Relaxed structures from a DFT study of interstitial C near the interface of SiO2 on the polar faces of 4H-SiC

They can include metastable forms and reference structures, such as a clean host or a free molecule. Learned potentials proposed many of the starting structures, and made any amorphous part.

A periodic cell (C92H8O63Si120, charge -2), relaxed in r2SCAN:
283
Lattice="11.0972 0 0 -0.4268 11.089 0 -0.8096 0.6209 25.9901" pbc="T T T"
C 4.053 4.646 0.492
C 4.925 1.642 0.631
C 3.162 7.638 0.614
C 7.951 1.05 0.724
C 1.875 2.391 0.74
C 0.963 5.311 0.715
C 6.15 6.873 0.688
C 8.268 9.036 0.694
C 2.309 10.571 0.742
C 10.841 0.12 0.751
C 10.001 3.062 0.768
C 7.023 3.899 0.763
C 9.173 6.076 0.804
C 0.173 8.298 0.79
C 5.296 9.824 0.77
Si 3.615 2.907 1.226
Si 2.745 5.866 1.164
Si 6.588 2.184 1.342
Si 5.73 5.139 1.291
Si 4.87 8.095 1.331
Si 1.885 8.829 1.338
Si 7.024 10.329 1.271
Si 1.45 0.672 1.372
Si 0.593 3.587 1.373
Si 8.726 4.327 1.386
Si -0.235 6.594 1.43
Si 7.845 7.33 1.352
Si 9.976 9.509 1.377
Si 4.027 11.051 1.355
Si 9.623 1.374 1.489
C 3.607 2.911 3.14
C 2.74 5.86 3.102
C 1.458 0.678 3.243
C 6.586 2.159 3.218
C 0.6 3.618 3.239
C 8.723 4.366 3.25
C 5.719 5.122 3.18
C 7.866 7.328 3.227
C 4.87 8.08 3.206
C 1.895 8.818 3.217
C 7.026 10.32 3.182
C 4.027 11.044 3.224
C 9.593 1.396 3.317
C -0.233 6.582 3.277
C 9.991 9.531 3.251
Si 3.175 1.187 3.849
Si 5.301 3.396 3.834
Si 2.32 4.145 3.799
Si 4.438 6.349 3.824
Si 1.486 7.086 3.85
Si 6.582 8.58 3.843
Si 6.163 0.438 3.861
Si 0.202 1.906 3.919
Si 8.29 2.641 3.89
Si 10.431 4.854 3.891
Si 7.426 5.602 3.858
Si 9.572 7.815 3.891
Si 3.598 9.315 3.864
Si 0.612 10.039 3.882
Si 8.717 10.761 3.903
C 6.165 0.423 5.74
C 3.178 1.183 5.731
C 5.301 3.388 5.715
C 2.309 4.159 5.679
C 7.427 5.603 5.742
C 4.442 6.349 5.72
C 1.48 7.093 5.738
C 6.582 8.574 5.735
C 3.601 9.308 5.744
C 0.194 1.909 5.786
C 8.291 2.639 5.757
C 10.424 4.863 5.761
C 9.573 7.82 5.766
C 0.616 10.045 5.769
C 8.716 10.765 5.776
Si 3.575 2.93 6.338
Si 1.486 0.688 6.412
Si 9.573 1.406 6.401
Si 6.578 2.146 6.384
Si 0.628 3.646 6.383
Si 8.711 4.366 6.384
Si 5.713 5.107 6.37
Si 2.745 5.856 6.381
Si -0.228 6.59 6.377
Si 7.853 7.333 6.373
Si 4.875 8.072 6.384
Si 1.904 8.815 6.4
Si 10.006 9.545 6.407
Si 7.005 10.289 6.415
Si 4.031 11.031 6.394
C 6.574 2.125 8.24
C 3.55 2.951 8.159
C 5.714 5.103 8.249
C -0.226 6.598 8.247
C 7.856 7.333 8.243
C 1.49 0.688 8.294
C 9.575 1.395 8.263
C 0.623 3.646 8.252
C 8.709 4.36 8.254
C 2.742 5.865 8.271
C 4.888 8.065 8.268
C 1.909 8.823 8.284
C 10.014 9.546 8.284
C 7.019 10.28 8.301
C 4.043 11.02 8.258
Si 9.151 6.109 8.835
Si 4.816 1.702 8.903
Si 1.924 2.428 8.923
Si 10.025 3.114 8.856
Si 6.958 3.825 8.858
Si 4.008 4.6 8.912
Si 1.041 5.36 8.91
Si 6.154 6.816 8.899
Si 3.186 7.582 8.919
Si 0.206 8.317 8.905
Si 8.3 9.047 8.915
Si 2.369 10.565 8.934
Si -0.646 11.281 8.916
Si 7.853 0.918 8.959
Si 5.314 9.802 8.959
C 4.395 2.015 10.559
C 10.013 3.104 10.717
C 6.972 3.772 10.713
C 9.16 6.098 10.685
C 1.775 2.489 10.837
C 3.971 4.727 10.829
C 1.027 5.372 10.823
C 6.19 6.738 10.794
C 3.19 7.597 10.828
C 0.214 8.302 10.796
C 8.34 9.007 10.807
C 5.403 9.582 10.844
C 2.408 10.534 10.824
C -0.57 11.26 10.805
C 8.081 0.84 10.852
C 5.466 1.101 10.871
Si 8.699 4.335 11.121
Si 1.557 0.71 11.403
Si 5.746 5.018 11.39
Si -0.265 6.576 11.399
Si 7.886 7.271 11.393
Si 1.918 8.825 11.426
Si 10.047 9.546 11.398
Si 7.066 10.236 11.445
Si 9.7 1.399 11.464
Si 6.807 2.039 11.5
Si 3.423 3.067 11.504
Si 0.528 3.666 11.464
Si 2.727 5.909 11.463
Si 4.933 7.95 11.477
Si 4.162 10.807 11.519
C 8.739 4.334 12.852
C 1.503 0.685 13.274
C 5.812 5.057 13.286
C -0.285 6.542 13.309
C 7.905 7.261 13.3
C 1.885 8.794 13.311
C 10.033 9.56 13.278
C 7.043 10.258 13.345
C 6.673 2.159 13.441
C 0.554 3.645 13.433
C 2.768 5.869 13.383
C 4.926 8.015 13.437
C 4.038 10.929 13.449
C 9.625 1.451 13.46
C 3.57 2.935 13.476
Si 7.633 5.429 13.815
Si 3.191 1.137 13.944
Si 8.382 2.875 13.926
Si 10.194 4.807 13.873
Si 4.548 6.271 13.939
Si 1.414 7.08 13.915
Si 9.6 7.818 13.854
Si 0.637 10.054 13.888
Si 8.747 10.778 13.937
Si 6.188 0.405 13.966
Si 0.253 1.883 14.005
Si 5.357 3.386 13.95
Si 6.666 8.511 13.974
Si 2.242 4.199 14.056
Si 3.566 9.192 14.056
C 8.739 4.429 15.178
H 1.244 7.153 15.366
O 9.547 7.948 15.494
O 0.694 10.221 15.545
O 6.08 0.389 15.601
O 2.998 1.031 15.597
O 5.5 3.579 15.606
O 4.766 6.121 15.582
O 6.993 8.554 15.621
O 8.746 10.521 15.581
O 0.466 1.672 15.681
O 1.985 4.478 15.687
O 3.327 8.897 15.682
Si 8.492 9.009 16.132
Si 1.573 0.553 16.216
H 8.728 4.486 16.264
Si 5.176 4.864 16.523
Si 6.223 0.732 17.145
H 10.414 1.715 17.078
Si 2.403 5.104 17.117
Si 3.08 8.214 17.132
O 2.445 6.719 17.158
O 7.445 1.776 17.328
O 3.88 4.527 17.443
O 6.272 5.239 17.658
O 8.759 8.96 17.709
O 4.889 1.448 17.757
O 4.542 8.159 17.82
O 1.264 11.501 17.828
O 10.025 1.524 17.947
O 6.075 10.405 17.908
O 2.093 9.079 18.093
O 1.501 4.549 18.35
Si 8.615 2.143 18.374
O 8.735 3.764 18.524
O 8.957 6.476 18.704
Si 5.581 9.052 18.653
Si 8.398 7.985 18.935
Si 1.491 10.321 18.935
O 6.788 8.056 19.062
Si 4.564 2.197 19.157
Si 5.883 5.018 19.25
O 3 2.575 19.322
O 5.491 3.466 19.45
Si 8.705 5.069 19.48
O 0.069 10.034 19.647
Si 1.886 3.68 19.671
H 4.838 5.919 19.728
O 8.17 1.447 19.772
O 4.86 9.523 20.012
O 7.23 5.22 20.133
O 0.53 2.977 20.22
O 2.512 10.655 20.178
O 4.985 1.138 20.298
O 9.061 8.584 20.272
O 9.804 4.863 20.644
Si 4.064 10.744 20.681
Si -1 9.697 20.808
O 2.43 4.64 20.894
Si 8.665 1.163 21.275
Si -0.52 3.597 21.301
O 9.252 10.984 21.311
O 9.513 2.474 21.732
O 1.042 6.696 21.749
O -0.222 9.033 22.067
O 7.343 0.929 22.202
Si 1.644 5.248 22.181
O 4.516 10.659 22.237
O 0.401 4.221 22.505
Si 0.191 7.642 22.754
Si 5.616 11.53 23.068
O 9.955 6.808 23.192
O 2.523 5.522 23.51
O 5.21 1.587 23.812
O 1.141 7.921 24.038
O 8.826 4.469 24.083
O 4.101 3.713 24.21
O 2.618 1.591 24.348
O 9.756 2.043 24.31
O 5.071 6.005 24.296
O 3.928 8.196 24.258
O 6.665 8.265 24.266
O 2.369 10.125 24.316
O 8.701 10.387 24.322
O 6.158 10.672 24.309
O -0.01 11.255 24.318
Si 9.578 5.888 24.465
Si 3.674 5.188 24.61
Si 4.068 2.216 24.744
Si 5.312 7.527 24.817
Si 2.435 8.573 24.764
Si 7.31 9.683 24.839
Si 1.49 11.331 24.897
Si 9.624 11.637 24.885
Si 8.787 3.133 25.04
O 7.434 2.151 25.309
O -0.104 5.683 25.27
O 8.53 6.771 25.34
H 0.981 3.022 25.635
H 6.247 4.508 25.659
H -0.66 8.875 25.685
H 4.456 10.453 25.668

A periodic cell (C92H8O63Si120, charge -2), relaxed in r2SCAN:
283
Lattice="11.0972 0 0 -0.4268 11.089 0 -0.8096 0.6209 25.9901" pbc="T T T"
C 4.062 4.636 0.486
C 4.93 1.634 0.618
C 3.171 7.624 0.602
C 10.851 0.105 0.734
C 7.962 1.038 0.705
C 1.884 2.38 0.729
C 7.034 3.89 0.744
C 0.972 5.3 0.707
C 6.162 6.861 0.67
C 8.278 9.022 0.676
C 2.316 10.558 0.726
C 10.013 3.05 0.757
C 9.183 6.066 0.788
C 0.18 8.285 0.774
C 5.304 9.812 0.752
Si 3.623 2.897 1.214
Si 2.754 5.854 1.155
Si 7.035 10.316 1.248
Si 6.598 2.174 1.319
Si 5.742 5.13 1.276
Si 7.855 7.318 1.337
Si 4.881 8.082 1.311
Si 1.891 8.815 1.318
Si 4.033 11.039 1.335
Si 1.458 0.659 1.356
Si 0.604 3.576 1.364
Si 8.737 4.319 1.367
Si -0.226 6.583 1.418
Si 9.984 9.495 1.361
Si 9.634 1.36 1.47
C 3.617 2.899 3.127
C 2.75 5.845 3.098
C 1.466 0.666 3.228
C 6.599 2.15 3.196
C 0.615 3.607 3.233
C 8.737 4.361 3.229
C 5.73 5.113 3.165
C 7.876 7.318 3.214
C 4.883 8.065 3.184
C 1.899 8.802 3.197
C 10 9.519 3.237
C 7.039 10.306 3.158
C 4.034 11.03 3.203
C 9.607 1.382 3.296
C -0.223 6.572 3.266
Si 6.176 0.423 3.826
Si 3.182 1.176 3.827
Si 5.31 3.388 3.813
Si 2.335 4.129 3.798
Si 7.438 5.593 3.844
Si 4.449 6.338 3.811
Si 1.494 7.072 3.839
Si 6.591 8.57 3.826
Si 3.604 9.292 3.829
Si 0.211 1.893 3.906
Si 8.312 2.634 3.855
Si 10.444 4.844 3.879
Si 9.581 7.804 3.881
Si 0.62 10.026 3.867
Si 8.726 10.75 3.886
C 6.177 0.412 5.698
C 3.183 1.171 5.712
C 8.325 2.638 5.711
C 5.314 3.382 5.696
C 2.332 4.135 5.691
C 7.44 5.594 5.73
C 4.454 6.339 5.71
C 1.489 7.074 5.729
C 6.59 8.565 5.721
C 3.602 9.274 5.697
C 0.204 1.897 5.775
C 10.442 4.853 5.751
C 9.582 7.809 5.757
C 0.623 10.032 5.757
C 8.724 10.756 5.762
Si 6.618 2.144 6.303
Si 3.602 2.904 6.341
Si 4.034 10.992 6.314
Si 1.49 0.674 6.4
Si 9.58 1.398 6.388
Si 0.639 3.631 6.378
Si 8.728 4.358 6.367
Si 5.725 5.103 6.358
Si 2.76 5.844 6.377
Si -0.219 6.58 6.372
Si 7.861 7.327 6.366
Si 4.883 8.064 6.371
Si 1.911 8.797 6.382
Si 10.011 9.536 6.4
Si 7.011 10.283 6.397
C 6.628 2.144 8.126
C 4.024 10.971 8.145
C 3.596 2.907 8.209
C 8.727 4.357 8.238
C 5.719 5.106 8.238
C -0.218 6.588 8.242
C 7.859 7.332 8.236
C 1.488 0.682 8.284
C 9.574 1.393 8.256
C 0.643 3.633 8.251
C 2.756 5.844 8.27
C 4.888 8.066 8.263
C 1.91 8.803 8.267
C 10.012 9.543 8.277
C 7.009 10.287 8.285
Si 4.906 1.628 8.686
Si 6.977 3.832 8.831
Si 9.156 6.108 8.835
Si 7.846 0.932 8.945
Si 1.928 2.415 8.933
Si 10.035 3.107 8.858
Si 4.023 4.595 8.927
Si 1.05 5.351 8.912
Si 6.156 6.824 8.901
Si 3.192 7.571 8.922
Si 0.204 8.311 8.904
Si 8.293 9.053 8.913
Si 5.297 9.81 8.948
Si 2.362 10.543 8.904
Si -0.656 11.278 8.918
C 5.209 1.306 10.339
C 10.036 3.097 10.718
C 6.953 3.801 10.688
C 9.153 6.099 10.684
C 1.884 2.449 10.841
C 4 4.642 10.838
C 1.039 5.356 10.82
C 6.167 6.791 10.796
C 3.192 7.582 10.828
C 0.21 8.307 10.792
C 8.312 9.032 10.803
C 2.371 10.557 10.796
C -0.631 11.279 10.807
C 7.928 0.908 10.869
C 5.33 9.726 10.863
Si 8.695 4.324 11.127
Si 1.519 0.696 11.418
Si 5.755 5.047 11.408
Si -0.262 6.571 11.401
Si 7.878 7.286 11.395
Si 1.923 8.836 11.427
Si 10.028 9.551 11.401
Si 9.612 1.416 11.479
Si 6.538 2.105 11.481
Si 0.578 3.637 11.465
Si 2.746 5.872 11.468
Si 4.915 8.034 11.488
Si 7.028 10.268 11.455
Si 4.076 11.065 11.498
C 4.715 1.829 11.654
Si 3.47 3.04 11.71
C 8.727 4.318 12.855
C 1.506 0.685 13.282
C 5.81 5.056 13.299
C -0.284 6.542 13.303
C 7.903 7.261 13.297
C 1.889 8.804 13.308
C 10.029 9.559 13.276
C 0.552 3.642 13.428
C 2.761 5.87 13.387
C 4.922 8.019 13.437
C 7.039 10.259 13.354
C 9.621 1.448 13.456
C 6.694 2.15 13.526
C 4.046 10.906 13.499
C 3.511 2.999 13.669
Si 7.635 5.426 13.82
Si 10.19 4.804 13.863
Si 4.542 6.275 13.941
Si 1.416 7.093 13.909
Si 9.598 7.816 13.853
Si 0.634 10.054 13.892
Si 8.741 10.778 13.942
Si 6.185 0.401 14.021
Si 3.206 1.14 13.98
Si 0.249 1.879 14
Si 8.378 2.863 13.954
Si 5.359 3.38 14.004
Si 6.662 8.513 13.974
Si 2.199 4.231 14.133
Si 3.574 9.197 14.078
C 8.765 4.447 15.181
H 1.252 7.172 15.36
O 9.543 7.945 15.494
O 2.982 0.983 15.631
O 4.734 6.141 15.588
O 6.988 8.546 15.621
O 0.662 10.21 15.55
O 8.744 10.515 15.586
O 0.454 1.67 15.676
O 5.556 3.626 15.654
O 1.843 4.57 15.732
O 3.301 8.87 15.694
O 5.653 11.421 15.655
Si 8.485 9.002 16.134
Si 1.546 0.541 16.225
H 8.77 4.524 16.265
Si 5.147 4.897 16.546
H 10.407 1.75 17.072
Si 6.217 0.728 17.181
Si 2.35 5.136 17.154
O 2.415 6.746 17.221
Si 3.072 8.228 17.157
O 7.433 1.78 17.345
O 3.827 4.525 17.418
O 6.21 5.302 17.704
O 8.734 8.952 17.715
O 4.878 1.452 17.774
O 4.541 8.171 17.831
O 1.216 11.51 17.841
O 10.024 1.566 17.946
O 6.075 10.42 17.979
O 2.104 9.113 18.118
Si 8.605 2.16 18.378
O 1.475 4.569 18.4
O 8.699 3.781 18.538
O 8.931 6.484 18.728
Si 5.562 9.059 18.689
Si 8.376 7.994 18.952
Si 1.474 10.343 18.95
O 6.768 8.066 19.108
Si 4.548 2.204 19.167
O 2.981 2.572 19.33
Si 5.848 5.041 19.29
O 5.46 3.483 19.46
Si 8.676 5.078 19.502
Si 1.873 3.676 19.696
O 0.054 10.035 19.656
O 8.178 1.453 19.777
H 4.801 5.923 19.797
O 4.809 9.516 20.037
O 0.517 2.974 20.25
O 7.205 5.229 20.165
O 2.482 10.691 20.201
O 4.976 1.147 20.311
O 9.045 8.596 20.286
O 9.784 4.868 20.659
Si 4.037 10.758 20.695
Si 10.087 9.703 20.818
O 2.431 4.62 20.925
Si 8.663 1.169 21.28
Si -0.538 3.606 21.318
O 9.253 10.994 21.329
O 1.046 6.697 21.745
O 9.495 2.485 21.752
O -0.226 9.035 22.072
O 7.338 0.926 22.201
Si 1.637 5.248 22.192
O 4.497 10.672 22.25
O 0.383 4.235 22.521
Si 0.191 7.642 22.746
Si 5.615 11.529 23.067
O 9.958 6.804 23.184
O 2.513 5.531 23.522
O 5.228 1.591 23.823
O 1.139 7.917 24.034
O 8.833 4.462 24.076
O 4.083 3.705 24.193
O 3.934 8.18 24.244
O 6.672 8.253 24.246
O 2.623 1.576 24.333
O 9.779 2.036 24.303
O 5.076 5.99 24.285
O 2.382 10.111 24.306
O 8.705 10.379 24.306
O 6.16 10.659 24.301
O -0.001 11.235 24.302
Si 9.586 5.881 24.453
Si 3.674 5.182 24.602
Si 4.067 2.211 24.733
Si 5.321 7.513 24.799
Si 2.441 8.559 24.751
Si 7.317 9.671 24.82
Si 1.497 11.316 24.88
Si 9.634 11.625 24.868
Si 8.804 3.124 25.026
O 7.454 2.138 25.293
O -0.097 5.673 25.263
O 8.54 6.768 25.327
H 0.989 3.013 25.624
H 6.258 4.503 25.64
H -0.657 8.858 25.669
H 4.463 10.441 25.65

A periodic cell (C92H8O63Si120, charge -2), relaxed in r2SCAN:
283
Lattice="11.0972 0 0 -0.4268 11.089 0 -0.8096 0.6209 25.9901" pbc="T T T"
C 4.052 4.639 0.5
C 4.92 1.637 0.634
C 3.163 7.628 0.619
C 10.838 0.117 0.748
C 7.945 1.048 0.713
C 1.874 2.388 0.741
C 0.963 5.31 0.71
C 6.149 6.867 0.693
C 8.266 9.032 0.691
C 2.306 10.565 0.745
C 10 3.06 0.763
C 7.021 3.895 0.766
C 9.173 6.072 0.802
C 0.173 8.295 0.788
C 5.293 9.817 0.77
Si 3.612 2.9 1.233
Si 2.743 5.857 1.172
Si 6.583 2.18 1.342
Si 5.729 5.133 1.297
Si 4.869 8.088 1.334
Si 1.886 8.821 1.338
Si 7.021 10.326 1.267
Si 1.448 0.668 1.374
Si 0.594 3.59 1.366
Si 8.725 4.324 1.385
Si -0.235 6.592 1.428
Si 7.845 7.326 1.351
Si 9.974 9.505 1.373
Si 4.024 11.044 1.357
Si 9.613 1.371 1.475
C 2.739 5.845 3.118
C 1.45 0.678 3.246
C 6.576 2.154 3.22
C 3.604 2.899 3.15
C 0.602 3.628 3.229
C 8.722 4.363 3.249
C 5.716 5.114 3.188
C 7.866 7.324 3.225
C 4.87 8.072 3.21
C 1.899 8.806 3.216
C 9.989 9.528 3.244
C 7.024 10.315 3.18
C 4.025 11.035 3.227
C 9.572 1.395 3.296
C -0.233 6.581 3.275
Si 5.292 3.387 3.845
Si 2.322 4.125 3.821
Si 4.437 6.341 3.828
Si 6.583 8.575 3.84
Si 6.16 0.432 3.862
Si 3.175 1.176 3.858
Si 0.173 1.922 3.885
Si 8.276 2.641 3.886
Si 10.431 4.855 3.892
Si 7.426 5.599 3.857
Si 1.486 7.075 3.855
Si 9.573 7.813 3.89
Si 3.599 9.306 3.866
Si 0.612 10.025 3.875
Si 8.718 10.76 3.894
C 6.164 0.415 5.745
C 0.135 1.949 5.717
C 5.288 3.378 5.734
C 2.322 4.119 5.724
C 7.426 5.604 5.74
C 4.443 6.338 5.725
C 1.488 7.074 5.743
C 6.587 8.568 5.732
C 3.174 1.157 5.75
C 8.261 2.647 5.756
C 10.423 4.872 5.762
C 9.578 7.822 5.763
C 3.611 9.292 5.751
C 0.626 10.025 5.754
C 8.722 10.767 5.767
Si 1.409 0.719 6.326
Si 9.546 1.42 6.39
Si 6.557 2.139 6.389
Si 3.583 2.878 6.397
Si 0.613 3.643 6.401
Si 8.711 4.37 6.379
Si 5.715 5.102 6.367
Si 2.75 5.831 6.39
Si -0.225 6.595 6.386
Si 7.864 7.333 6.369
Si 4.885 8.058 6.383
Si 1.917 8.799 6.405
Si 10.019 9.55 6.406
Si 7.02 10.282 6.402
Si 4.035 11.005 6.405
C 1.09 0.985 8.05
C 9.449 1.442 8.249
C 5.716 5.095 8.246
C 7.871 7.336 8.241
C 6.517 2.123 8.267
C 3.585 2.855 8.274
C 0.606 3.717 8.267
C 8.708 4.376 8.25
C 2.765 5.803 8.281
C -0.213 6.633 8.256
C 4.912 8.032 8.275
C 1.968 8.72 8.282
C 10.04 9.557 8.279
C 7.06 10.267 8.286
C 4.147 10.946 8.278
Si 6.975 3.843 8.844
Si 9.171 6.125 8.834
Si 10.761 0.244 8.878
Si 7.817 0.934 8.92
Si 1.87 2.404 8.939
Si 10.023 3.126 8.852
Si 4.023 4.563 8.92
Si 1.033 5.38 8.92
Si 6.18 6.808 8.897
Si 3.217 7.497 8.928
Si 0.236 8.347 8.924
Si 8.339 9.047 8.91
Si 5.389 9.745 8.93
Si 4.819 1.603 8.957
Si 2.6 10.29 9.097
C 1.887 0.458 9.171
C 10.043 3.101 10.721
C 6.985 3.834 10.698
C 9.173 6.116 10.685
C 7.856 0.919 10.833
C 4.053 4.579 10.831
C 1.049 5.366 10.834
C 6.188 6.805 10.797
C 3.227 7.5 10.841
C 0.227 8.311 10.816
C 8.327 9.028 10.804
C 5.379 9.745 10.842
C -0.742 11.288 10.784
C 4.861 1.613 10.892
C 1.884 2.501 10.866
C 2.514 10.341 10.979
Si 1.544 0.621 11.066
Si 8.733 4.349 11.114
Si 5.774 5.072 11.398
Si -0.246 6.578 11.408
Si 7.898 7.293 11.397
Si 10.036 9.567 11.397
Si 9.576 1.426 11.457
Si 6.587 2.146 11.456
Si 3.575 2.88 11.506
Si 0.596 3.641 11.482
Si 2.776 5.801 11.468
Si 4.925 8.033 11.474
Si 1.949 8.719 11.502
Si 7.061 10.265 11.451
Si 4.101 10.943 11.559
C 8.739 4.336 12.842
C 1.5 0.654 13.197
C 5.819 5.064 13.289
C -0.282 6.526 13.32
C 7.912 7.265 13.303
C 10.033 9.555 13.275
C 7.046 10.269 13.348
C 9.587 1.452 13.441
C 6.625 2.164 13.402
C 0.558 3.626 13.442
C 2.79 5.829 13.386
C 4.934 8.034 13.431
C 1.889 8.739 13.369
C 3.59 2.9 13.476
C 4.067 10.96 13.469
Si 7.639 5.432 13.815
Si 3.153 1.117 13.936
Si 0.259 1.838 13.949
Si 8.363 2.87 13.892
Si 10.196 4.785 13.873
Si 4.558 6.278 13.938
Si 1.422 7.032 13.945
Si 9.612 7.817 13.857
Si 0.646 10.055 13.863
Si 8.755 10.777 13.936
Si 6.197 0.416 13.995
Si 5.346 3.39 13.971
Si 6.677 8.519 13.977
Si 2.255 4.162 14.054
Si 3.573 9.197 14.062
C 8.711 4.407 15.167
H 1.25 7.042 15.395
O 9.55 7.946 15.498
O 0.688 10.194 15.533
O 6.128 0.421 15.621
O 2.973 1.018 15.591
O 0.433 1.64 15.645
O 5.514 3.6 15.616
O 4.793 6.144 15.581
O 6.999 8.564 15.622
O 8.752 10.525 15.581
O 2.032 4.445 15.691
O 3.362 8.925 15.695
Si 8.502 9.014 16.134
Si 1.544 0.534 16.195
H 8.688 4.449 16.253
Si 5.198 4.891 16.531
H 10.406 1.713 17.052
Si 2.425 5.108 17.114
O 2.469 6.726 17.147
Si 3.096 8.226 17.136
Si 6.238 0.753 17.169
O 7.45 1.804 17.354
O 3.907 4.552 17.455
O 6.295 5.259 17.666
O 8.764 8.969 17.712
O 4.893 1.464 17.758
O 4.554 8.167 17.831
O 1.243 11.495 17.812
O 10.037 1.541 17.936
O 6.081 10.42 17.923
O 2.1 9.082 18.096
O 1.517 4.564 18.346
Si 8.635 2.16 18.384
O 8.757 3.78 18.539
O 8.968 6.492 18.717
Si 5.588 9.064 18.665
Si 8.406 8 18.942
Si 1.491 10.329 18.926
O 6.796 8.069 19.073
Si 4.569 2.213 19.159
O 3.005 2.587 19.321
Si 5.895 5.033 19.256
O 5.498 3.481 19.453
Si 8.717 5.085 19.494
Si 1.892 3.695 19.669
H 4.853 5.936 19.733
O 0.077 10.039 19.654
O 8.195 1.455 19.78
O 4.862 9.534 20.021
O 7.241 5.231 20.143
O 0.533 2.995 20.217
O 2.517 10.676 20.163
O 4.995 1.151 20.296
O 9.064 8.603 20.28
O 9.813 4.882 20.661
Si 4.065 10.76 20.678
Si -0.99 9.708 20.817
O 2.438 4.651 20.894
Si 8.678 1.174 21.286
Si -0.512 3.61 21.307
O 9.267 10.997 21.327
O 9.522 2.488 21.74
O 1.046 6.702 21.751
O -0.215 9.038 22.074
O 7.349 0.938 22.206
Si 1.653 5.257 22.184
O 4.512 10.677 22.236
O 0.414 4.225 22.511
Si 0.192 7.644 22.756
Si 5.619 11.538 23.069
O 9.954 6.811 23.19
O 2.53 5.532 23.513
O 5.214 1.591 23.82
O 1.139 7.917 24.044
O 8.831 4.468 24.076
O 4.087 3.708 24.213
O 2.618 1.581 24.348
O 9.754 2.038 24.308
O 5.074 5.997 24.304
O 3.928 8.187 24.261
O 6.663 8.26 24.267
O 2.371 10.116 24.323
O 8.7 10.383 24.321
O 6.157 10.668 24.304
O -0.009 11.249 24.318
Si 9.579 5.888 24.461
Si 3.673 5.185 24.616
Si 4.065 2.212 24.748
Si 5.313 7.52 24.822
Si 2.435 8.564 24.769
Si 7.308 9.679 24.836
Si 1.489 11.323 24.899
Si 9.624 11.633 24.883
Si 8.786 3.133 25.033
O 7.428 2.156 25.299
O -0.1 5.687 25.264
O 8.529 6.766 25.338
H 0.986 3.016 25.636
H 6.243 4.505 25.663
H -0.656 8.871 25.683
H 4.451 10.445 25.669
